Relaxed surfaces of Cs5Nb12O32 (Cm)

Miller indices refer to the conventional cell with roughly a = 45.4 Å, b = 3.8 Å, c = 9.6 Å, beta = 96.7°. A slab's termination, or an adsorbate's site, needn't be the most stable one. Unless it was free, the lattice is the bulk crystal's, which may come from another functional.

A (100) slab (10 Cs, 24 Nb and 64 O atoms), relaxed in r2SCAN with the first 64 atoms held:
98
Lattice="7.6638 0 0 0 9.4671 0 0 0 39.0822" pbc="T T F"
O 0 0.949 13.202
O 3.832 0.949 13.202
O 0 3.789 13.224
O 3.832 3.789 13.224
O 0 7.11 13.679
O 3.832 7.11 13.679
Nb 1.916 7.128 14.229
Nb 5.748 7.128 14.229
Nb 0 2.355 14.368
Nb 3.832 2.355 14.368
O 1.916 2.373 14.892
O 5.748 2.373 14.892
O 1.916 8.562 15.339
O 5.748 8.562 15.339
O 1.916 5.7 15.358
O 5.748 5.7 15.358
O 0 0.945 16.142
O 3.832 0.945 16.142
O 0 3.818 16.14
O 3.832 3.818 16.14
Nb 1.916 0.646 16.715
Nb 5.748 0.646 16.715
Nb 1.916 4.125 16.692
Nb 5.748 4.125 16.692
O 1.916 2.384 17.594
O 5.748 2.384 17.594
O 1.916 5.089 18.146
O 5.748 5.089 18.146
O 1.916 9.107 18.136
O 5.748 9.107 18.136
Cs 0 7.141 19.491
Cs 3.832 7.141 19.491
Cs 0 2.708 20.074
Cs 3.832 2.708 20.074
O 1.916 0.744 21.455
O 5.748 0.744 21.455
O 1.916 4.746 21.463
O 5.748 4.746 21.463
O 1.916 7.46 22.018
O 5.748 7.46 22.018
Nb 1.916 5.711 22.914
Nb 5.748 5.711 22.914
Nb 1.916 9.201 22.87
Nb 5.748 9.201 22.87
O 0 6.028 23.475
O 3.832 6.028 23.475
O 0 8.899 23.465
O 3.832 8.899 23.465
O 1.916 1.27 24.271
O 5.748 1.27 24.271
O 1.916 4.129 24.251
O 5.748 4.129 24.251
O 1.916 7.469 24.734
O 5.748 7.469 24.734
Nb 0 7.523 25.203
Nb 3.832 7.523 25.203
Nb 1.916 2.703 25.375
Nb 5.748 2.703 25.375
O 0 2.728 25.956
O 3.832 2.728 25.956
O 0 6.097 26.408
O 3.832 6.097 26.408
O 0 8.884 26.443
O 3.832 8.884 26.443
Cs 5.748 6.793 8.963
Cs 1.916 2.387 9.67
O 0.01 0.303 10.396
O 3.821 0.303 10.396
O 3.864 4.456 10.415
O 7.632 4.456 10.415
Cs 5.748 2.356 11.044
O 0.006 7.099 10.995
O 3.826 7.099 10.995
Nb 0.018 5.386 11.921
Nb 3.814 5.386 11.921
Nb 0.02 8.812 11.878
Nb 3.812 8.812 11.878
O 5.748 5.664 12.422
O 1.916 8.536 12.445
O 5.748 8.555 12.4
O 1.916 5.669 12.459
O 1.916 4.186 27.137
O 1.916 1.309 27.169
O 5.748 1.291 27.206
O 5.748 4.191 27.165
Nb 0.018 1.051 27.746
Nb 3.814 1.051 27.746
Nb 0.016 4.486 27.664
Nb 3.816 4.486 27.664
O 3.833 2.763 28.61
O 7.663 2.763 28.61
Cs 5.748 7.506 28.555
O 0.002 0.104 29.233
O 3.829 0.104 29.233
O 3.872 5.392 29.183
O 7.623 5.392 29.183
Cs 1.916 7.468 29.87
Cs 5.748 3.104 30.649

A (001) slab (10 Cs, 24 Nb and 64 O atoms), relaxed in r2SCAN with the first 62 atoms held:
98
Lattice="3.8319 0 0 1.9159 22.9031 0 0 0 36.6813" pbc="T T F"
Nb 1.916 15.657 12.445
O 3.832 3.633 12.672
Nb 3.832 20.543 13.053
O 1.916 8.164 13.448
O 1.916 20.056 13.413
O 1.916 14.342 13.593
O 1.916 11.01 13.691
Cs 1.916 1.507 13.767
O 1.916 17.187 13.83
O 1.916 5.304 13.879
Nb 3.832 4.86 14.227
O 3.832 21.676 14.639
Nb 1.916 9.699 14.839
O 3.832 19.038 15.006
Nb 1.916 18.495 15.096
O 3.832 9.185 15.227
O 3.832 3.464 15.325
O 3.832 6.286 15.684
Cs 3.832 13.281 15.804
O 1.916 20.467 16.266
O 1.916 10.818 16.454
Nb 3.832 21.055 16.476
O 1.916 17.584 16.664
O 1.916 8.127 16.822
Nb 3.832 7.669 16.938
O 3.832 22.648 17.225
Cs 1.916 4.287 17.341
O 1.916 14.883 17.574
O 3.832 9.574 18.073
O 3.832 19.947 18.22
Nb 1.916 10.204 18.293
Nb 1.916 16.425 18.383
O 3.832 6.62 18.451
O 3.832 17.033 18.605
O 1.916 11.74 19.107
Cs 3.832 0.811 19.167
O 3.832 3.932 19.501
Nb 3.832 18.978 19.768
O 1.916 18.461 19.854
O 1.916 9.018 20
O 1.916 15.783 20.222
Nb 3.832 5.53 20.262
O 1.916 6.117 20.415
Cs 3.832 13.368 20.871
O 3.832 20.301 21.037
O 1.916 0.252 21.307
O 3.832 17.414 21.451
Nb 1.916 8.113 21.567
O 3.832 7.54 21.669
Nb 1.916 16.908 21.829
O 3.832 4.884 22.056
Nb 3.832 21.795 22.437
O 1.916 9.415 22.832
O 1.916 21.308 22.797
O 1.916 15.593 22.977
O 1.916 12.261 23.075
Cs 1.916 2.758 23.151
O 1.916 18.438 23.214
O 1.916 6.555 23.263
Nb 3.832 6.112 23.611
O 1.916 0.024 24.023
Nb 1.916 10.95 24.223
O 1.916 13.953 7.987
Nb 1.916 15.224 9.131
O 3.832 15.95 9.056
O 3.832 19.004 9.058
Cs 1.916 21.328 9.56
O 3.832 2.939 9.936
O 1.916 17.189 10.433
Nb 3.832 17.813 10.351
O 1.916 8.062 10.672
O 1.916 5.008 10.826
O 1.916 14.374 10.775
Nb 3.832 4.337 10.943
Cs 3.832 11.921 11.546
O 3.832 18.952 11.797
O 3.832 21.818 11.819
Nb 1.916 7.003 12.03
O 3.832 16.038 12.031
O 3.832 6.312 12.156
O 3.832 10.528 24.626
Nb 1.916 19.581 24.636
O 3.832 20.227 24.569
O 3.832 4.788 24.81
O 3.832 7.633 24.916
Cs 3.832 15.827 25.354
Nb 3.832 22.226 25.753
O 1.916 12.212 25.871
O 1.916 18.411 25.936
O 1.916 21.539 25.867
O 1.916 9.417 26.244
Nb 3.832 8.824 26.345
O 1.916 0.728 26.748
Cs 1.916 5.403 27.099
Nb 1.916 11.417 27.526
O 3.832 10.677 27.615
O 3.832 7.641 27.652
O 1.916 12.713 28.645

A (31-1) slab (15 Cs, 36 Nb and 96 O atoms), relaxed in r2SCAN with the first 59 atoms held:
147
Lattice="10.2132 0 0 -4.9626 23.086 0 0 0 27.5874" pbc="T T F"
O 7.635 2.156 11.824
Nb -2.113 14.841 11.775
Nb 8.506 3.693 11.899
O 4.616 17.952 11.869
O 5.006 6.725 12
O -0.484 16.751 12.093
O -0.097 5.532 12.222
Nb -3.988 19.715 12.206
Nb 6.63 8.614 12.32
O -3.15 21.281 12.261
O 7.523 10.11 12.412
O -0.492 14.079 12.583
O -0.112 2.912 12.7
Cs 4.597 12.166 12.929
O 2.571 19.401 12.861
Cs 9.636 0.099 13.028
Cs 5.018 1.516 12.967
O 2.964 8.179 12.993
O -2.474 18.626 13.03
O 8.089 7.41 13.143
Nb 1.122 15.035 13.071
Nb 1.5 3.874 13.186
O 2.545 16.518 13.383
O 2.967 5.289 13.529
O -2.539 15.737 13.537
O 8.058 4.557 13.657
O 2.058 13.713 13.701
Nb 3.874 17.701 13.712
O 2.384 2.484 13.806
Nb 4.27 6.531 13.836
Nb -1.153 17.538 13.775
O 0.744 21.653 13.795
Nb -0.8 6.396 13.875
O 1.034 10.374 13.896
O 5.241 19.541 13.935
O 5.626 8.373 14.053
O 0.109 18.85 14.052
O 0.529 7.586 14.203
O 5.196 16.693 14.442
Nb 1.64 20.26 14.421
Nb 1.967 9.045 14.525
O 5.599 5.503 14.572
O 0.123 15.922 14.598
O 0.517 4.723 14.726
Cs -1.507 11.895 14.671
Cs -1.916 21.207 14.885
O 3.209 21.238 14.887
O 3.578 10.028 15.007
O 5.768 13.993 15.176
O 6.197 2.801 15.317
Nb 6.662 15.486 15.268
Nb 7.069 4.338 15.392
O 3.179 18.597 15.362
O 3.568 7.37 15.493
O -1.922 17.396 15.586
O 8.678 6.177 15.715
Nb 4.788 20.36 15.699
Nb 5.192 9.259 15.813
O -4.588 21.926 15.754
O -1.133 14.438 7.049
O 9.237 3.625 7.236
O 1.898 3.649 8.392
O 1.603 14.406 8.385
Nb -0.275 14.931 8.462
Nb 0.029 4.16 8.56
Cs 5.599 20.995 8.585
O -0.285 16.826 8.725
Cs 6.833 2.459 8.771
O -0.131 6.023 8.932
O 4.762 4.715 9.515
O 4.313 15.958 9.454
O 4.118 18.746 9.45
O 4.535 7.482 9.587
Cs 6.192 11.541 9.573
Nb 2.926 14.694 9.75
O 3.953 1.97 9.844
Nb 3.257 3.602 9.76
O -1.206 14.376 9.976
O 9.457 3.453 10.067
O 3.697 13.161 10.111
O 2.189 20.932 10.077
O 2.565 9.688 10.259
Nb 5.468 17.355 10.274
O -0.791 19.225 10.324
Nb 5.851 6.24 10.387
Nb 0.007 17.69 10.426
O -3.622 18.889 10.382
O 7.045 7.674 10.571
O 1.775 18.036 10.586
Cs -0.511 21.907 10.61
Nb 0.347 6.737 10.679
O 2.156 6.821 10.693
O -3.363 16.179 10.847
Nb 3.076 19.604 10.826
O 7.19 4.911 10.917
O -0.228 8.351 10.874
Nb 3.487 8.394 10.958
Cs 0.255 11.286 11.144
O 1.794 15.13 11.161
O 2.289 3.894 11.3
O 4.638 20.602 11.392
O 5.053 9.419 11.501
O 7.067 13.436 11.853
O 6.223 10.666 15.741
O 8.655 3.491 16.14
O -1.962 14.676 16.075
O 0.834 20.227 16.316
O 1.3 8.954 16.42
Cs 2.813 12.748 16.476
Nb -0.395 15.681 16.64
O 3.279 15.691 16.578
O -4.037 19.209 16.618
Cs 8.072 0.738 16.73
Cs 3.45 2.002 16.74
Nb -0.032 4.492 16.784
O 6.436 7.919 16.772
O 0.945 17.272 16.923
Nb 2.754 17.308 16.861
O 3.782 4.743 17.044
O 1.276 6.063 17.026
O 6.249 16.421 17.031
O 6.668 5.21 17.116
Nb 3.068 6.316 17.104
Nb -2.756 17.834 17.227
Nb 7.823 6.703 17.316
O 0.519 14.378 17.338
O 0.875 3.16 17.474
O -0.531 10.929 17.546
O 4.289 9.679 17.607
O 3.856 20.629 17.559
Nb 0.185 9.356 17.858
Nb -0.061 20.389 17.93
O -1.424 16.571 18.007
O -0.699 22.038 17.955
O -1.101 5.383 18.115
O -1.242 8.143 18.106
Cs 7.207 12.555 18.068
O -1.629 19.347 18.089
O 3.368 17.952 18.589
O 3.476 7.14 18.798
Cs -3.642 21.593 18.929
Nb 3.404 9.028 19.116
Nb 3.191 19.791 19.062
O 1.523 9.533 19.227
O 1.314 20.236 19.273
O 4.238 20.284 20.368
O 4.267 9.509 20.525

A (110) slab (15 Cs, 36 Nb and 96 O atoms), relaxed in r2SCAN with the first 53 atoms held:
147
Lattice="9.4671 0 0 -3.0272 22.7829 0 0 0 27.5568" pbc="T T F"
O 2.667 9.352 11.729
O 8.116 9.362 11.73
O 3.771 12.659 12.008
O 7.773 12.667 12.009
O 1.02 13.22 12.056
Nb -0.729 14.113 12.131
Nb 2.761 14.069 12.127
O 7.156 15.445 12.243
O 4.297 15.465 12.245
O 1.029 15.927 12.284
Nb 5.73 16.565 12.338
O -2.262 18.327 12.487
O 4.325 18.385 12.492
Cs 1.035 19.788 12.61
Cs -2.875 22.063 12.802
O 3.348 1.476 12.987
O 7.461 1.513 12.99
O 0.655 2.096 13.04
Nb 2.394 2.95 13.112
Nb 8.401 3.005 13.116
O 3.977 4.274 13.223
O 6.816 4.296 13.225
O 0.67 4.749 13.264
Nb 5.383 5.436 13.322
O 3.973 7.204 13.471
O 6.845 7.202 13.471
Cs 0.701 10.541 13.752
Cs 5.735 11.122 13.801
O -0.412 14.511 14.087
O 2.459 14.5 14.087
Nb 1.083 16.233 14.233
O 5.756 16.983 14.296
O -0.342 17.434 14.334
O 2.444 17.468 14.337
Nb -1.975 18.65 14.437
Nb 4.096 18.783 14.448
O 5.789 19.658 14.522
O -1.072 20.174 14.565
O 3.129 20.261 14.573
Cs 5.413 0.518 14.829
O 2.109 3.343 15.068
O 8.693 3.373 15.07
Nb 0.688 5.136 15.219
O 5.4 5.797 15.275
O 2.122 6.242 15.312
O -0.74 6.262 15.314
Nb 3.673 7.614 15.428
Nb 7.152 7.59 15.426
O 5.411 8.49 15.502
O 2.667 9.03 15.548
O 8.116 9.04 15.548
O 3.771 12.337 15.827
O 7.773 12.344 15.827
O 1.078 14.161 7.519
O 4.263 15.905 7.931
O 7.3 15.839 8.082
Cs 1.211 19.388 8.097
O 0.68 3.111 8.353
O -1.379 13.063 8.368
O 3.515 13.145 8.394
Nb -0.649 14.648 8.37
Nb 2.759 14.715 8.369
Nb 5.777 17.047 8.541
O 1.103 16.404 8.572
O -2.424 18.548 8.636
Cs 0.64 0.154 8.743
O 4.334 18.521 8.795
O 3.887 4.781 8.943
O 6.929 4.78 8.948
O 3.013 2.034 9.186
O 7.827 2.045 9.225
Nb 2.35 3.667 9.312
Nb 8.475 3.688 9.319
Nb 5.402 6.03 9.546
O 0.675 5.174 9.592
O 4.08 7.423 9.716
O 6.738 7.411 9.721
Cs 0.824 11.031 9.843
Cs 5.749 11.616 9.83
O -0.376 14.86 10.252
O 2.48 14.901 10.266
Nb 1.043 16.651 10.426
O 5.818 17.035 10.414
O -0.427 17.772 10.518
Nb -2.012 19.014 10.509
O -1.024 20.481 10.456
O 3.012 20.586 10.46
Cs 5.428 1.029 10.626
O 2.388 17.881 10.642
Nb 4.027 19.135 10.563
O 5.768 19.962 10.719
O 2.13 3.718 11.228
O 8.681 3.756 11.235
Nb 0.687 5.55 11.439
O 5.401 5.836 11.377
O -0.76 6.641 11.57
O 2.16 6.603 11.563
Nb 3.664 7.936 11.597
Nb 7.159 7.919 11.603
O 5.409 8.776 11.705
O 1.024 12.909 15.812
Nb 2.767 13.744 15.967
Nb -0.722 13.776 15.958
O 4.27 15.082 15.953
O 7.204 15.068 15.965
Nb 5.739 16.133 16.121
O 1.019 15.848 16.185
O -2.264 17.942 16.349
O 4.327 17.976 16.32
O 4.235 3.527 16.69
O 0.668 1.719 16.776
Nb 2.472 2.447 16.882
O 3.375 0.924 17.004
O 7.382 1.256 17.042
Nb 8.457 2.657 16.989
Cs 0.902 20.434 16.979
O 6.998 4.021 17.118
O 0.596 4.702 17.139
Nb 5.378 4.905 17.067
O 3.952 6.696 17.248
O 6.818 6.839 17.316
Cs 5.966 21.46 17.341
Cs 5.682 10.663 17.708
Cs 0.819 10.048 17.773
O -0.295 14.236 17.835
O 2.359 14.239 17.83
Nb 1.026 15.647 18.015
O 5.74 16.449 17.963
Nb 4.057 18.024 18.242
Nb -2.071 17.944 18.272
O 3.363 19.635 18.302
O -1.393 19.559 18.42
O 2.198 3.16 18.613
O -0.514 16.843 18.605
O 2.514 16.884 18.61
O 8.958 3.08 18.895
O 5.076 5.057 18.887
Nb 0.714 4.566 18.971
Nb 7.235 7.046 19.149
Nb 3.749 6.821 19.162
O 3.102 8.449 19.175
O 7.95 8.638 19.184
O 5.699 18.534 19.181
Cs 5.292 2.078 19.357
O 8.695 5.805 19.477
O 2.202 5.724 19.629
O 5.512 7.297 19.992

A (31-1) slab (15 Cs, 36 Nb and 96 O atoms), relaxed in r2SCAN with the first 54 atoms held:
147
Lattice="10.2132 0 0 -4.9626 23.086 0 0 0 26.6896" pbc="T T F"
Cs -0.478 20.562 11.392
O 4.647 20.593 11.394
O 5.016 9.383 11.514
O 7.206 13.348 11.683
O 7.635 2.156 11.824
Nb -2.113 14.841 11.775
Nb 8.506 3.693 11.899
O 4.616 17.952 11.869
O 5.006 6.725 12
O -0.484 16.751 12.093
O -0.097 5.532 12.222
Nb -3.988 19.715 12.206
Nb 6.63 8.614 12.32
O -3.15 21.281 12.261
O 7.523 10.11 12.412
O -0.492 14.079 12.583
O -0.112 2.912 12.7
Cs 4.597 12.166 12.929
O 2.571 19.401 12.861
Cs 9.636 0.099 13.028
Cs 5.018 1.516 12.967
O 2.964 8.179 12.993
O -2.474 18.626 13.03
O 8.089 7.41 13.143
Nb 1.122 15.035 13.071
Nb 1.5 3.874 13.186
O 2.545 16.518 13.383
O 2.967 5.289 13.529
O -2.539 15.737 13.537
O 8.058 4.557 13.657
O 2.058 13.713 13.701
Nb 3.874 17.701 13.712
O 2.384 2.484 13.806
Nb 4.27 6.531 13.836
Nb -1.153 17.538 13.775
O 0.744 21.653 13.795
Nb -0.8 6.396 13.875
O 1.034 10.374 13.896
O 5.241 19.541 13.935
O 5.626 8.373 14.053
O 0.109 18.85 14.052
O 0.529 7.586 14.203
O 5.196 16.693 14.442
Nb 1.64 20.26 14.421
Nb 1.967 9.045 14.525
O 5.599 5.503 14.572
O 0.123 15.922 14.598
O 0.517 4.723 14.726
Cs -1.507 11.895 14.671
Cs -1.916 21.207 14.885
O 3.209 21.238 14.887
O 3.578 10.028 15.007
O 5.768 13.993 15.176
Nb 6.662 15.486 15.268
O -1.028 14.412 6.881
O -2.464 20.007 7.844
O 7.831 8.675 7.863
O 2.016 2.397 8.141
Nb -0.155 14.568 8.355
O 6.272 17.258 8.408
O 6.633 5.986 8.61
Cs 5.238 10.251 8.579
O 1.395 13.425 8.601
O 0.922 16.112 8.551
Nb 0.225 2.952 8.693
Nb -2.592 18.55 8.791
O 9.628 1.373 8.901
O 1.386 4.764 8.868
Nb 7.936 7.316 8.956
Cs -3.492 22.489 9.162
Cs 6.869 0.749 9.259
O -0.493 6.833 9.417
O 4.049 15.701 9.496
O -0.897 18.017 9.48
O 4.084 18.586 9.51
O 4.468 7.363 9.639
Nb 2.686 14.368 9.721
Nb 2.829 3.107 9.75
O 4.38 4.395 9.797
O -1.116 14.985 9.972
O -0.746 3.972 10.14
Nb 5.248 17.074 10.05
Nb 5.54 5.782 10.247
O 2.591 9.596 10.237
O 2.149 20.877 10.186
Nb 0.409 16.908 10.318
O 3.442 1.592 10.427
Nb 0.725 5.68 10.367
O 3.525 13.033 10.398
O -3.447 18.973 10.42
O 7.144 7.842 10.549
O 1.656 18.104 10.67
O 1.996 6.872 10.791
O 6.614 16.11 10.932
Nb 3.145 19.584 10.874
Nb 3.466 8.29 11.035
O 6.962 4.882 11.101
Cs 0.059 10.731 11.099
O 1.575 15.166 11.066
O 1.969 4.062 11.271
O 6.198 2.704 15.377
Nb 7.097 4.237 15.4
O 3.151 18.555 15.359
O 3.521 7.335 15.489
O -1.929 17.583 15.571
O 8.649 6.339 15.676
Nb 4.74 20.303 15.826
Nb 5.178 9.185 15.91
O -1.904 14.819 16.021
O 8.708 3.591 16.118
O 6.107 10.675 16.073
O -4.608 21.85 16.062
O 0.793 20.208 16.262
O 1.202 8.996 16.377
O -3.948 19.192 16.629
O 6.528 7.884 16.707
Cs 2.996 12.485 16.691
Nb -0.232 15.791 16.65
Nb 0.155 4.639 16.785
O 1.09 17.248 16.82
Cs 8.278 0.889 16.87
O 1.568 5.997 16.978
O 6.293 16.397 17.015
Cs 3.796 3.628 17.074
O 6.676 5.133 17.103
Nb -2.748 17.837 17.222
Nb 7.808 6.68 17.307
O 0.561 14.377 17.315
Nb 2.605 18.292 17.393
O 3.76 20.011 17.396
O 0.927 3.211 17.455
Nb 2.956 7.286 17.52
O 4.084 8.95 17.453
O -1.373 16.597 17.98
Nb 0.067 20.065 18.012
O -1.006 5.442 18.073
Nb 0.342 8.993 18.058
O -1.68 19.295 18.15
O -1.347 8.138 18.165
O 3.642 17.174 18.163
O 4.033 6.216 18.344
O 0.157 10.682 18.555
Cs -1.793 12.849 18.573
O -0.221 21.685 18.624
O 1.499 19.18 18.826
Cs -3.412 21.611 18.846
O 1.747 8.104 18.912
